Relaxed structures: Fm-3m Ag(111) on I-4 Ti3Ge(101)

8 cells of Ag(111) on 1 of Ti3Ge(101), with [2-31] along [1-1-1]; the film is strained by +1.8% and −1.2% in the plane and +0.0% along its normal. The learned potential PET-MAD placed the film on the substrate, for up to three pairs of terminations. DFT then relaxed up to 6 Å on each side of the interface, with the rest of the substrate held and the rest of the film rigid, and the same atoms of each slab alone.

The interface (Ag40Ge12Ti36), relaxed in r2SCAN+rVV10:
88
Lattice="7.6445 0 0 0.8603 7.5959 0 0 0 38.4" pbc="T T F"
Ti 0.324 0.885 7.358
Ti 2.822 2.519 7.425
Ge 2.189 5.106 7.403
Ge 5.48 2.034 7.621
Ti 3.795 7.202 7.572
Ti 7.458 4.081 7.922
Ti 4.557 4.465 8.569
Ti 6.36 7.08 8.763
Ge 1.874 1.06 9.37
Ti 1.26 6.522 9.503
Ti 7.063 1.933 9.834
Ti 1.855 3.663 9.818
Ti 4.235 1.788 10.068
Ti 4.175 6.618 10.353
Ti 6.71 4.835 10.467
Ge 4.12 4.183 11.142
Ti 7.049 7.422 11.528
Ti 1.303 0.821 11.859
Ti 1.91 5.569 12.034
Ge 0.505 3.323 12.055
Ge 3.856 0.596 12.396
Ti 5.74 2.612 12.523
Ti 2.906 2.979 13.082
Ti 4.61 5.584 13.272
Ge 0.944 7.17 13.781
Ti 7.205 4.969 14.04
Ti 7.799 2.106 14.414
Ti 5.321 0.439 14.508
Ti 2.497 0.233 14.683
Ti 2.41 5.093 14.909
Ti 5.044 3.332 15.152
Ge 2.442 2.637 15.66
Ti 5.234 5.881 16.023
Ti 8.075 6.905 16.325
Ge 6.511 1.789 16.662
Ti 7.788 4.132 16.698
Ge 2.932 6.619 17.018
Ti 4.104 0.999 17.134
Ti 1.283 1.449 17.61
Ti 2.874 4.029 17.78
Ge 6.592 5.944 18.297
Ti 5.535 3.525 18.433
Ti 6.216 0.793 19.158
Ti 1.365 6.063 19.184
Ti 4.265 6.788 19.183
Ti 3.47 1.996 19.511
Ti 0.713 3.348 19.485
Ge 1.161 0.78 20.013
Ag 3.489 4.415 20.573
Ag 6.004 5.655 21.171
Ag 6.136 2.897 21.295
Ag 4.45 0.733 21.712
Ag 7.118 0.063 21.82
Ag 0.957 4.847 21.801
Ag 3.08 6.775 21.835
Ag 1.987 2.261 21.934
Ag 4.819 2.653 23.898
Ag 4.282 5.488 23.95
Ag 7.607 1.783 23.997
Ag 6.927 4.539 23.966
Ag 2.756 0.757 24.127
Ag 1.46 6.483 24.126
Ag 6.374 7.386 24.095
Ag 2.127 3.708 24.155
Ag 1.067 0.515 26.383
Ag 5.952 1.465 26.383
Ag 3.193 2.414 26.383
Ag 0.434 3.364 26.383
Ag 5.319 4.313 26.383
Ag 2.56 5.263 26.383
Ag 7.446 6.212 26.383
Ag 4.686 7.162 26.383
Ag 7.062 0.222 28.721
Ag 4.303 1.172 28.721
Ag 1.544 2.121 28.721
Ag 6.429 3.071 28.721
Ag 3.67 4.02 28.721
Ag 0.911 4.97 28.721
Ag 5.796 5.919 28.721
Ag 3.037 6.869 28.721
Ag 2.656 0.875 31.076
Ag 7.542 1.824 31.076
Ag 4.782 2.774 31.076
Ag 2.023 3.723 31.076
Ag 6.909 4.673 31.076
Ag 4.149 5.622 31.076
Ag 1.39 6.572 31.076
Ag 6.276 7.521 31.076

The strained slab of Fm-3m Ag(111) alone (Ag40), relaxed in r2SCAN+rVV10:
40
Lattice="7.6445 0 0 0.8603 7.5959 0 0 0 22.4" pbc="T T F"
Ag 7.16 0.099 6.507
Ag 4.402 1.047 6.508
Ag 1.641 2 6.508
Ag 6.527 2.949 6.511
Ag 3.769 3.896 6.506
Ag 1.011 4.849 6.507
Ag 5.895 5.797 6.511
Ag 3.133 6.749 6.514
Ag 2.755 0.759 8.864
Ag 7.642 1.706 8.864
Ag 4.883 2.657 8.865
Ag 2.12 3.606 8.863
Ag 7.008 4.556 8.863
Ag 4.247 5.506 8.864
Ag 1.488 6.454 8.865
Ag 6.374 7.406 8.863
Ag 1.102 0.472 11.201
Ag 5.987 1.421 11.201
Ag 3.228 2.37 11.201
Ag 0.469 3.32 11.201
Ag 5.354 4.269 11.201
Ag 2.595 5.219 11.201
Ag 7.48 6.168 11.201
Ag 4.721 7.118 11.201
Ag 7.097 0.179 13.539
Ag 4.338 1.128 13.539
Ag 1.579 2.078 13.539
Ag 6.464 3.027 13.539
Ag 3.705 3.977 13.539
Ag 0.946 4.926 13.539
Ag 5.831 5.876 13.539
Ag 3.072 6.825 13.539
Ag 2.691 0.831 15.894
Ag 7.576 1.781 15.894
Ag 4.817 2.73 15.894
Ag 2.058 3.68 15.894
Ag 6.943 4.629 15.894
Ag 4.184 5.579 15.894
Ag 1.425 6.528 15.894
Ag 6.31 7.478 15.894

The interface (Ag40Ge12Ti36), relaxed in r2SCAN+rVV10:
88
Lattice="7.6445 0 0 0.8603 7.5959 0 0 0 38.4" pbc="T T F"
Ge 1.839 1.205 7.095
Ti 1.078 6.833 7.689
Ti 7.105 2.131 7.994
Ti 1.765 3.692 7.956
Ti 4.124 1.729 8.22
Ti 3.93 6.724 8.231
Ti 6.736 4.958 8.769
Ge 4.172 4.215 8.867
Ti 7.061 7.557 9.625
Ti 1.287 0.89 9.743
Ti 1.935 5.64 9.922
Ge 0.53 3.396 10.148
Ge 3.799 0.544 10.395
Ti 5.704 2.661 10.459
Ti 2.946 2.99 10.999
Ti 4.629 5.551 11.17
Ge 0.964 7.162 11.774
Ti 7.175 5.013 12.026
Ti 7.799 2.106 12.377
Ti 5.321 0.439 12.471
Ti 2.49 0.256 12.633
Ti 2.406 5.108 12.858
Ti 5.019 3.337 13.069
Ge 2.415 2.658 13.654
Ti 5.338 5.912 14.053
Ti 8.116 6.866 14.305
Ti 7.844 4.047 14.545
Ge 6.452 1.782 14.603
Ge 3.005 6.645 14.935
Ti 4.029 1.061 15.063
Ti 1.191 1.439 15.544
Ti 2.893 4.046 15.821
Ge 6.857 5.611 16.35
Ti 5.464 3.401 16.617
Ti 6.091 0.569 16.942
Ti 4.437 6.459 17.084
Ti 1.64 6.277 17.208
Ti 0.717 3.574 17.483
Ti 3.317 1.792 17.663
Ge 0.746 1.082 18.055
Ti 3.595 4.313 18.641
Ti 6.407 5.256 18.931
Ge 4.759 0.127 19.121
Ti 6.092 2.503 19.143
Ge 1.307 5.16 19.613
Ti 3.188 7.154 19.605
Ti 8.021 7.59 19.916
Ti 1.285 2.504 19.995
Ag 3.818 2.115 20.877
Ag 5.716 4.177 21.551
Ag 3.049 5.05 21.709
Ag 5.228 6.991 21.768
Ag 1.557 0.491 22.041
Ag 6.427 1.488 22.01
Ag 7.926 6.012 22.066
Ag 0.841 3.329 22.346
Ag 4.067 3.856 24.119
Ag 4.679 1.032 24.198
Ag 6.186 5.774 24.244
Ag 3.494 6.705 24.221
Ag 7.453 0.122 24.314
Ag 2.002 1.982 24.384
Ag 6.746 2.986 24.388
Ag 1.382 4.911 24.419
Ag 3.043 0.788 26.629
Ag 0.284 1.738 26.629
Ag 5.169 2.687 26.629
Ag 2.41 3.637 26.629
Ag 7.295 4.586 26.629
Ag 4.536 5.536 26.629
Ag 1.777 6.485 26.629
Ag 6.662 7.435 26.629
Ag 1.394 0.496 28.966
Ag 6.279 1.445 28.966
Ag 3.52 2.395 28.966
Ag 0.761 3.344 28.966
Ag 5.646 4.294 28.966
Ag 2.887 5.243 28.966
Ag 7.772 6.193 28.966
Ag 5.013 7.142 28.966
Ag 7.391 0.199 31.321
Ag 4.632 1.148 31.321
Ag 1.873 2.098 31.321
Ag 6.758 3.047 31.321
Ag 3.999 3.997 31.321
Ag 1.24 4.946 31.321
Ag 6.125 5.895 31.321
Ag 3.366 6.845 31.321

The interface (Ag40Ge12Ti36), relaxed in r2SCAN+rVV10:
88
Lattice="7.6445 0 0 0.8603 7.5959 0 0 0 38.4" pbc="T T F"
Ti 6.383 7.264 7.181
Ge 1.865 1.131 7.294
Ti 1.175 6.717 7.942
Ti 1.741 3.619 8.111
Ti 7.063 1.875 8.15
Ti 4.152 1.746 8.414
Ti 4.1 6.718 8.48
Ti 6.699 4.901 8.803
Ge 4.112 4.215 9.12
Ti 7.026 7.442 9.847
Ti 1.296 0.832 9.993
Ti 1.924 5.572 10.159
Ge 0.486 3.336 10.284
Ge 3.816 0.569 10.627
Ti 5.689 2.667 10.701
Ti 2.903 2.986 11.231
Ti 4.623 5.551 11.406
Ge 0.958 7.14 11.997
Ti 7.178 4.972 12.217
Ti 7.799 2.106 12.594
Ti 5.321 0.439 12.688
Ti 2.49 0.256 12.851
Ti 2.406 5.108 13.075
Ti 5.019 3.337 13.287
Ge 2.415 2.658 13.872
Ti 5.338 5.912 14.27
Ti 8.116 6.866 14.522
Ge 6.452 1.782 14.82
Ti 7.844 4.047 14.762
Ge 2.997 6.651 15.149
Ti 4.033 1.055 15.28
Ti 1.2 1.44 15.802
Ti 2.869 4.054 16.028
Ge 6.825 5.646 16.545
Ti 5.472 3.43 16.808
Ti 6.128 0.603 17.209
Ti 4.419 6.492 17.291
Ti 1.603 6.269 17.397
Ti 0.647 3.564 17.656
Ti 3.358 1.82 17.808
Ge 0.815 1.09 18.352
Ti 3.592 4.315 18.818
Ti 6.329 5.318 19.12
Ti 5.986 2.547 19.338
Ge 4.712 0.224 19.366
Ge 1.242 5.096 19.708
Ti 3.189 6.978 19.773
Ti 7.992 7.525 20.09
Ag 1.008 2.602 20.562
Ag 3.659 2.014 21.248
Ag 5.516 4.087 21.644
Ag 2.916 4.911 21.79
Ag 5.203 6.881 21.861
Ag 7.793 5.626 22.036
Ag 1.405 0.244 22.135
Ag 6.47 1.541 22.092
Ag 2.38 3.201 23.993
Ag 3.12 0.395 24.243
Ag 5.071 2.362 24.241
Ag 7.26 4.117 24.233
Ag 4.553 5.169 24.168
Ag 6.729 7.066 24.223
Ag 1.816 6.034 24.264
Ag 0.316 1.369 24.366
Ag 4.731 0.663 26.561
Ag 1.972 1.612 26.561
Ag 6.857 2.562 26.561
Ag 4.098 3.511 26.561
Ag 1.339 4.461 26.561
Ag 6.225 5.41 26.561
Ag 3.465 6.36 26.561
Ag 8.351 7.309 26.561
Ag 1.496 0.006 28.899
Ag 6.381 0.956 28.899
Ag 3.622 1.905 28.899
Ag 0.863 2.855 28.899
Ag 5.748 3.804 28.899
Ag 2.989 4.754 28.899
Ag 7.874 5.703 28.899
Ag 5.115 6.653 28.899
Ag 3.141 0.302 31.254
Ag 0.382 1.252 31.254
Ag 5.268 2.201 31.254
Ag 2.508 3.151 31.254
Ag 7.394 4.1 31.254
Ag 4.635 5.05 31.254
Ag 1.875 5.999 31.254
Ag 6.761 6.949 31.254
